Relaxed structures: Pb(111) on Ti2N(110) (anti-rutile structure)

The metal film is strained to fit the substrate, and the learned potential PET-MAD placed it. DFT then relaxed the substrate's upper half and the film's two nearest planes, with the rest of the film rigid.

The strained film alone (40 Pb atoms), relaxed in r2SCAN+rVV10:
40
Lattice="-6.9649 0 0 0 -15.0929 0 0 0 31.5587" pbc="T T F"
Pb -0.617 -8.073 17.245
Pb -6.946 -14.061 17.302
Pb -3.448 -14.04 17.319
Pb -5.55 -10.982 17.267
Pb -2.07 -11.049 17.289
Pb -4.09 -7.992 17.275
Pb -2.617 -5.057 17.333
Pb -6.085 -5.043 17.294
Pb -4.864 -1.935 17.348
Pb -1.374 -1.948 17.322
Pb -1.693 -13.02 19.987
Pb -3.748 -10.007 20.006
Pb -0.265 -10.037 19.987
Pb -5.824 -7.026 20.035
Pb -2.294 -7.05 20.026
Pb -4.347 -4.013 19.998
Pb -0.875 -4.005 20.048
Pb -6.514 -0.991 20.048
Pb -5.153 -13.057 20.053
Pb -3.034 -0.965 20.053
Pb -3.679 -14.366 23.018
Pb -0.197 -14.366 23.018
Pb -5.768 -11.347 23.018
Pb -2.286 -11.347 23.018
Pb -4.375 -8.328 23.018
Pb -0.893 -8.328 23.018
Pb -6.465 -5.31 23.018
Pb -2.982 -5.31 23.018
Pb -5.072 -2.291 23.018
Pb -1.589 -2.291 23.018
Pb -3.911 -12.353 25.878
Pb -0.429 -12.353 25.878
Pb -6.001 -9.335 25.878
Pb -2.518 -9.335 25.878
Pb -4.608 -6.316 25.878
Pb -1.125 -6.316 25.878
Pb -6.697 -3.298 25.878
Pb -3.215 -3.298 25.878
Pb -5.304 -0.279 25.878
Pb -1.822 -0.279 25.878

The substrate's slab alone (30 N and 60 Ti atoms), relaxed in r2SCAN+rVV10:
90
Lattice="-6.9649 0 0 0 -15.0929 0 0 0 31.5587" pbc="T T F"
Ti -3.482 -12.077 5.5
Ti -3.482 -9.058 5.5
Ti -3.482 -6.04 5.5
Ti -3.482 -3.021 5.5
Ti -3.482 -0.003 5.5
N -0.001 -12.076 6.722
N -0.001 -9.058 6.722
N -0.001 -6.039 6.722
N -0.001 -3.02 6.722
N -0.001 -0.002 6.722
Ti -5.59 -13.586 6.793
N -3.484 -13.586 6.791
Ti -1.378 -13.585 6.791
Ti -5.59 -10.567 6.793
N -3.484 -10.567 6.791
Ti -1.378 -10.567 6.791
Ti -5.59 -7.548 6.793
N -3.484 -7.548 6.791
Ti -1.378 -7.548 6.791
Ti -5.59 -4.53 6.793
N -3.484 -4.53 6.791
Ti -1.378 -4.529 6.791
Ti -5.59 -1.511 6.793
N -3.484 -1.511 6.791
Ti -1.378 -1.511 6.791
Ti -3.483 -12.076 8.202
Ti -3.483 -9.057 8.202
Ti -3.483 -6.038 8.202
Ti -3.483 -3.02 8.202
Ti -3.483 -0.001 8.202
Ti -0.001 -12.075 8.864
Ti -0.001 -9.056 8.864
Ti -0.001 -6.037 8.864
Ti -0.001 -3.019 8.864
Ti -0.001 0 8.864
Ti -4.898 -13.584 10.272
Ti -2.067 -13.584 10.272
N 0 -13.584 10.272
N -3.482 -12.074 10.272
Ti -4.898 -10.565 10.272
Ti -2.067 -10.565 10.272
N 0 -10.565 10.272
N -3.482 -9.056 10.272
Ti -4.898 -7.546 10.272
Ti -2.067 -7.546 10.272
N 0 -7.546 10.272
N -3.482 -6.037 10.272
Ti -4.898 -4.528 10.272
Ti -2.067 -4.528 10.272
N 0 -4.528 10.272
N -3.482 -3.019 10.272
Ti -4.898 -1.509 10.272
Ti -2.067 -1.509 10.272
N 0 -1.509 10.272
N -3.482 0 10.272
Ti 0 -12.075 11.679
Ti 0 -9.056 11.679
Ti 0 -6.037 11.679
Ti 0 -3.019 11.679
Ti 0 0 11.679
Ti -3.483 -12.076 12.34
Ti -3.483 -9.057 12.34
Ti -3.483 -6.038 12.34
Ti -3.483 -3.02 12.34
Ti -3.483 -0.001 12.34
N -3.482 -13.586 13.75
N -3.482 -10.567 13.75
N -3.482 -7.548 13.75
N -3.482 -4.53 13.75
N -3.482 -1.511 13.75
Ti -5.588 -13.585 13.752
Ti -1.377 -13.585 13.752
N 0 -12.076 13.821
Ti -5.588 -10.567 13.752
Ti -1.377 -10.567 13.752
N 0 -9.057 13.821
Ti -5.588 -7.548 13.752
Ti -1.377 -7.548 13.752
N 0 -6.039 13.821
Ti -5.588 -4.53 13.752
Ti -1.377 -4.529 13.752
N 0 -3.02 13.821
Ti -5.588 -1.511 13.752
Ti -1.377 -1.511 13.752
N 0 -0.002 13.821
Ti -3.483 -12.077 15.042
Ti -3.483 -9.058 15.042
Ti -3.483 -6.04 15.042
Ti -3.483 -3.021 15.042
Ti -3.483 -0.002 15.042

The strained film alone (40 Pb atoms), relaxed in r2SCAN+rVV10:
40
Lattice="-6.9649 0 0 0 -15.0929 0 0 0 31.5587" pbc="T T F"
Pb -6.738 -12.807 17.196
Pb -3.255 -12.807 17.196
Pb -5.345 -9.788 17.196
Pb -1.863 -9.788 17.196
Pb -3.952 -6.77 17.196
Pb -0.47 -6.77 17.196
Pb -6.041 -3.751 17.196
Pb -2.559 -3.751 17.196
Pb -4.649 -0.733 17.196
Pb -1.166 -0.732 17.196
Pb -5.013 -13.837 19.943
Pb -1.53 -13.837 19.943
Pb -3.62 -10.819 19.943
Pb -0.137 -10.819 19.943
Pb -5.709 -7.8 19.943
Pb -2.227 -7.8 19.943
Pb -4.316 -4.781 19.943
Pb -0.834 -4.781 19.943
Pb -6.406 -1.763 19.943
Pb -2.923 -1.763 19.943
Pb -6.946 -14.804 22.938
Pb -3.463 -14.804 22.938
Pb -5.553 -11.785 22.938
Pb -2.07 -11.785 22.938
Pb -4.159 -8.766 22.938
Pb -0.677 -8.766 22.938
Pb -6.249 -5.748 22.938
Pb -2.767 -5.748 22.938
Pb -4.856 -2.729 22.938
Pb -1.374 -2.729 22.938
Pb -3.695 -12.791 25.798
Pb -0.213 -12.791 25.798
Pb -5.785 -9.773 25.798
Pb -2.302 -9.773 25.798
Pb -4.392 -6.754 25.798
Pb -0.909 -6.754 25.798
Pb -6.481 -3.736 25.798
Pb -2.999 -3.736 25.798
Pb -5.088 -0.717 25.798
Pb -1.606 -0.717 25.798
